Relaxed structures: I41/amd YSi2(001) on Fm-3m ThSe(100)

9 cells of YSi2(001) on 8 of ThSe(100), with [100] along [001]; the film is strained by −0.1% and −0.1% in the plane and +0.2% along its normal. The learned potential PET-MAD placed the film on the substrate, for up to three pairs of terminations. DFT then relaxed up to 6 Å on each side of the interface, with the rest of the substrate held and the rest of the film rigid, and the same atoms of each slab alone.

The interface (32 Se, 72 Si, 32 Th and 36 Y atoms), relaxed in r2SCAN+rVV10:
172
Lattice="8.3811 8.3811 0 -8.3811 8.3811 0 0 0 38.4" pbc="T T F"
Se 0.02 4.12 6.683
Se -4.171 8.31 6.683
Se 0.02 8.31 6.683
Se 4.21 8.31 6.683
Se -4.171 12.501 6.683
Se 0.02 12.501 6.683
Se 4.21 12.501 6.683
Se 0.02 16.691 6.683
Th -2.075 6.213 7.29
Th 2.115 6.213 7.29
Th -6.266 10.403 7.29
Th -2.075 10.403 7.29
Th 2.115 10.403 7.29
Th 6.306 10.403 7.29
Th -2.075 14.594 7.29
Th 2.115 14.594 7.29
Th 0.011 4.158 9.778
Th -4.18 8.348 9.778
Th 0.011 8.348 9.778
Th 4.202 8.348 9.778
Th -4.18 12.539 9.778
Th 0.011 12.539 9.778
Th 4.201 12.539 9.778
Th 0.011 16.729 9.778
Se -2.083 6.253 10.143
Se 2.107 6.253 10.143
Se -6.274 10.444 10.143
Se -2.083 10.444 10.143
Se 2.107 10.444 10.143
Se 6.298 10.444 10.143
Se -2.083 14.634 10.143
Se 2.107 14.634 10.143
Se 4.128 8.453 12.813
Th 6.206 6.364 12.929
Se 4.181 12.502 12.859
Se -0.043 12.646 12.946
Th 2.094 2.093 13.035
Th 2.155 6.286 13.037
Se 0.006 8.293 13.001
Se -8.346 8.357 13.007
Se -4.166 8.386 12.957
Th 2.014 10.504 13.018
Th 6.273 10.457 13.027
Se -4.152 12.522 13.007
Se 0.024 4.179 13.074
Th -2.127 6.204 13.055
Th -1.988 10.452 13.062
Th 2.148 14.598 13.056
Se -1.973 14.423 15.699
Th 4.29 8.245 15.819
Se 2.349 10.419 15.907
Th -4.149 4.302 15.952
Se -1.965 6.349 15.982
Se 2.058 6.318 15.981
Se -6.273 10.332 16.005
Se -2.291 10.466 15.996
Se 6.264 10.455 15.954
Se 2.011 14.713 15.991
Th 0.087 12.375 16.164
Th 0.031 8.577 16.287
Th 0.034 4.102 16.423
Th 4.122 4.268 16.824
Th 8.192 8.316 16.785
Th -4.173 8.248 17.056
Si 5.4 6.979 18.185
Si 1.36 10.726 18.523
Si -1.291 13.624 18.617
Si -3.971 5.45 18.676
Si -1.109 2.302 18.776
Si 1.707 5.085 18.798
Si -1.458 7.947 18.777
Si -6.654 8.021 18.908
Si -4.082 10.664 18.928
Y 4.325 10.884 19.798
Y 1.458 7.987 19.898
Y 1.572 13.548 19.853
Y -1.173 5.14 20.002
Si 4.332 8.023 19.976
Y -1.292 10.747 19.974
Y 1.581 2.366 20.147
Y 4.375 5.104 20.202
Y 7.263 7.975 20.174
Y -4.01 7.976 20.339
Si 1.563 10.748 20.91
Si -4.024 5.145 21.007
Si -1.188 13.532 20.996
Si -1.319 2.334 21.141
Si -1.205 7.964 21.098
Si 1.632 5.255 21.165
Si -6.798 7.933 21.203
Si -4.008 10.765 21.228
Si 3.216 6.935 22.05
Si 5.401 9.13 22.016
Si 2.925 12.139 22.199
Si 0.152 3.788 22.29
Si -2.579 6.488 22.291
Si 0.193 9.403 22.255
Si -2.549 12.169 22.319
Si 0.185 14.869 22.305
Si -5.454 9.393 22.367
Y 0.194 12.144 23.437
Y 0.127 0.979 23.507
Y -2.665 3.759 23.459
Y 2.968 3.82 23.516
Y -5.406 6.537 23.482
Y 0.182 6.599 23.483
Y 5.768 6.576 23.47
Y -2.612 9.355 23.503
Y 2.92 9.424 23.492
Si 0.158 3.788 24.614
Si -2.636 6.582 24.614
Si 2.952 6.582 24.614
Si -5.429 9.375 24.614
Si 0.158 9.375 24.614
Si 5.745 9.375 24.614
Si -2.636 12.169 24.614
Si 2.952 12.169 24.614
Si 0.158 14.963 24.614
Si 1.559 2.398 25.871
Si -1.234 5.191 25.871
Si 4.353 5.191 25.871
Si -4.028 7.985 25.871
Si 1.559 7.985 25.871
Si 7.147 7.985 25.871
Si -1.234 10.779 25.871
Si 4.353 10.779 25.871
Si 1.559 13.572 25.871
Y -1.235 2.398 26.987
Y -4.029 5.191 26.987
Y 1.558 5.191 26.987
Y -6.823 7.985 26.987
Y -1.235 7.985 26.987
Y 4.352 7.985 26.987
Y -4.029 10.779 26.987
Y 1.558 10.779 26.987
Y -1.235 13.572 26.987
Si 1.56 2.396 28.182
Si -1.234 5.19 28.182
Si 4.353 5.19 28.182
Si -4.028 7.984 28.182
Si 1.56 7.984 28.182
Si 7.147 7.983 28.182
Si -1.234 10.777 28.182
Si 4.353 10.777 28.182
Si 1.56 13.571 28.182
Si 0.158 1.004 29.433
Si -2.636 3.798 29.433
Si 2.951 3.798 29.433
Si -5.43 6.592 29.433
Si 0.158 6.592 29.433
Si 5.745 6.592 29.433
Si -2.636 9.385 29.433
Si 2.951 9.385 29.433
Si 0.158 12.179 29.433
Y 0.161 3.793 30.627
Y -2.632 6.587 30.627
Y 2.955 6.587 30.627
Y -5.426 9.38 30.627
Y 0.161 9.38 30.627
Y 5.749 9.38 30.627
Y -2.632 12.174 30.627
Y 2.955 12.174 30.627
Y 0.161 14.968 30.627
Si 0.159 0.995 31.72
Si -2.635 3.789 31.72
Si 2.953 3.789 31.72
Si -5.428 6.583 31.72
Si 0.159 6.583 31.72
Si 5.746 6.583 31.72
Si -2.635 9.376 31.72
Si 2.953 9.376 31.72
Si 0.159 12.17 31.72

The strained slab of I41/amd YSi2(001) alone (72 Si and 36 Y atoms), relaxed in r2SCAN+rVV10:
108
Lattice="8.3811 8.3811 0 -8.3811 8.3811 0 0 0 26.88" pbc="T T F"
Si -1.209 2.372 7.02
Si -4.002 5.165 7.02
Si 1.585 5.165 7.02
Si -6.796 7.959 7.02
Si -1.209 7.959 7.02
Si 4.379 7.959 7.02
Si -4.002 10.753 7.02
Si 1.585 10.753 7.02
Si -1.209 13.546 7.02
Y 1.585 2.372 8.136
Y -1.209 5.166 8.136
Y 4.379 5.166 8.136
Y -4.002 7.96 8.136
Y 1.585 7.96 8.136
Y 7.172 7.96 8.136
Y -1.209 10.753 8.136
Y 4.379 10.753 8.136
Y 1.585 13.547 8.136
Si -1.209 2.373 9.292
Si -4.003 5.167 9.292
Si 1.584 5.167 9.292
Si -6.797 7.96 9.292
Si -1.209 7.96 9.292
Si 4.378 7.96 9.292
Si -4.003 10.754 9.292
Si 1.584 10.754 9.292
Si -1.209 13.548 9.292
Si 0.189 3.768 10.513
Si -2.604 6.562 10.513
Si 2.983 6.562 10.513
Si -5.398 9.355 10.513
Si 0.19 9.355 10.513
Si 5.777 9.355 10.513
Si -2.604 12.149 10.513
Si 2.983 12.149 10.513
Si 0.189 14.943 10.513
Y 0.189 0.974 11.706
Y -2.605 3.768 11.706
Y 2.983 3.768 11.706
Y -5.399 6.561 11.706
Y 0.189 6.561 11.706
Y 5.776 6.561 11.706
Y -2.605 9.355 11.706
Y 2.983 9.355 11.706
Y 0.189 12.149 11.706
Si 0.187 3.766 12.807
Si -2.606 6.56 12.807
Si 2.981 6.56 12.807
Si -5.4 9.354 12.807
Si 0.187 9.354 12.807
Si 5.775 9.354 12.807
Si -2.606 12.147 12.807
Si 2.981 12.147 12.807
Si 0.187 14.941 12.807
Si 1.589 2.376 14.064
Si -1.205 5.17 14.064
Si 4.382 5.17 14.064
Si -3.999 7.963 14.064
Si 1.589 7.963 14.064
Si 7.176 7.963 14.064
Si -1.205 10.757 14.064
Si 4.382 10.757 14.064
Si 1.589 13.551 14.064
Y -1.206 2.376 15.18
Y -3.999 5.17 15.18
Y 1.588 5.17 15.18
Y -6.793 7.963 15.18
Y -1.206 7.963 15.18
Y 4.381 7.963 15.18
Y -3.999 10.757 15.18
Y 1.588 10.757 15.18
Y -1.206 13.551 15.18
Si 1.589 2.374 16.374
Si -1.205 5.168 16.374
Si 4.383 5.168 16.374
Si -3.998 7.962 16.374
Si 1.589 7.962 16.374
Si 7.176 7.962 16.374
Si -1.205 10.756 16.374
Si 4.383 10.756 16.374
Si 1.589 13.549 16.374
Si 0.187 0.983 17.625
Si -2.607 3.776 17.625
Si 2.981 3.776 17.625
Si -5.4 6.57 17.625
Si 0.187 6.57 17.625
Si 5.774 6.57 17.625
Si -2.607 9.364 17.625
Si 2.981 9.364 17.625
Si 0.187 12.157 17.625
Y 0.191 3.771 18.82
Y -2.603 6.565 18.82
Y 2.985 6.565 18.82
Y -5.397 9.359 18.82
Y 0.191 9.359 18.82
Y 5.778 9.359 18.82
Y -2.603 12.152 18.82
Y 2.985 12.152 18.82
Y 0.191 14.946 18.82
Si 0.188 0.974 19.913
Si -2.605 3.767 19.913
Si 2.982 3.767 19.913
Si -5.399 6.561 19.913
Si 0.188 6.561 19.913
Si 5.776 6.561 19.913
Si -2.605 9.355 19.913
Si 2.982 9.355 19.913
Si 0.188 12.149 19.913
